Relaxed structures: Hg0.3125Mg0.6875S/ZnS0.1875Se0.8125 on GaAs(001)

Each layer is strained to the substrate's lattice, and an alloy is one quasirandom cell.

A superlattice of the two layers (Hg9Mg15S29Se19Zn24), relaxed in r2SCAN:
96
Lattice="7.9917 0 0 0 7.9917 0 0 0 34.0767" pbc="T T T"
Hg 0.014 0.041 0.772
Hg 0.059 3.952 0.759
Mg 3.974 3.974 0.838
Hg 3.967 7.973 0.78
S 5.957 4.053 2.233
S 2.069 3.984 2.342
S 6.002 7.947 2.326
S 1.983 0.006 2.402
Mg 6.011 5.974 3.729
Mg 1.992 2.008 3.761
Hg 5.982 2.027 3.8
Mg 1.997 5.981 3.754
S 4.019 5.994 5.137
S 7.984 5.988 5.154
S 0.08 2.007 5.266
S 3.9 2.007 5.27
Mg 4.015 4.037 6.591
Mg 7.976 4.029 6.605
Mg 4.016 7.96 6.585
Mg 7.98 7.963 6.601
S 2.005 4.118 7.948
S 5.99 4.001 8.017
S 2.011 7.898 7.964
S 5.988 7.984 8.025
Hg 2.03 2.02 9.389
Mg 5.984 2 9.419
Mg 5.981 5.988 9.439
Mg 2.014 6 9.473
S 7.99 5.995 10.8
S 7.936 2.012 10.867
S 4.078 2.07 10.931
S 4 5.893 10.858
Hg 3.984 7.955 12.349
Hg 0.002 4.023 12.437
Mg 3.998 4.007 12.4
Hg 0 7.98 12.399
S 2.086 4.012 13.91
S 5.91 4.098 13.899
S 5.981 7.909 13.943
S 2.007 7.988 13.971
Mg 2.001 2.021 15.301
Mg 2.016 5.984 15.343
Hg 5.971 2.011 15.377
Mg 5.978 5.995 15.419
S 0.089 2.005 16.804
S 3.887 2.007 16.842
S 0.027 6.003 16.755
S 3.969 6.015 16.811
Zn 0.015 4.02 18.027
Zn 0.074 7.984 18.048
Zn 3.915 0.015 18.099
Zn 3.975 4.014 18.068
S 1.974 0.012 19.434
Se 6.009 0.018 19.394
Se 6.007 3.987 19.435
Se 1.977 4.001 19.463
Zn 1.929 1.937 20.793
Zn 6.066 1.978 20.846
Zn 5.998 6.019 20.796
Zn 1.979 6.073 20.76
S 0.018 1.973 22.174
Se 3.979 1.977 22.155
Se 0.007 6.015 22.188
Se 3.975 6.02 22.171
Zn 0.01 3.926 23.487
Zn 3.983 3.989 23.534
Zn 3.925 0.011 23.598
Zn 0.051 0.062 23.552
S 1.978 0.008 24.909
Se 5.996 0.008 24.91
Se 1.983 3.985 24.925
Se 6.004 3.985 24.919
Zn 1.983 6.062 26.248
Zn 1.987 1.927 26.26
Zn 5.99 1.982 26.328
Zn 6.001 6.006 26.315
Se 0.016 1.958 27.704
Se 3.968 1.963 27.69
Se 0.019 6.016 27.704
Se 3.971 6.012 27.692
Zn 3.934 0 29.146
Zn 0.016 3.985 29.058
Zn 3.974 3.977 29.06
Zn 0.06 7.982 29.161
S 2.004 0.005 30.495
Se 5.989 0.002 30.499
Se 1.993 3.97 30.477
Se 5.995 3.968 30.451
Zn 2.021 6.042 31.787
Zn 1.96 1.929 31.862
Zn 6.056 1.996 31.918
Zn 5.966 5.968 31.85
S 0.027 1.984 33.179
Se 3.988 2.055 33.247
Se 3.971 5.899 33.245
Se 0.019 6.001 33.172
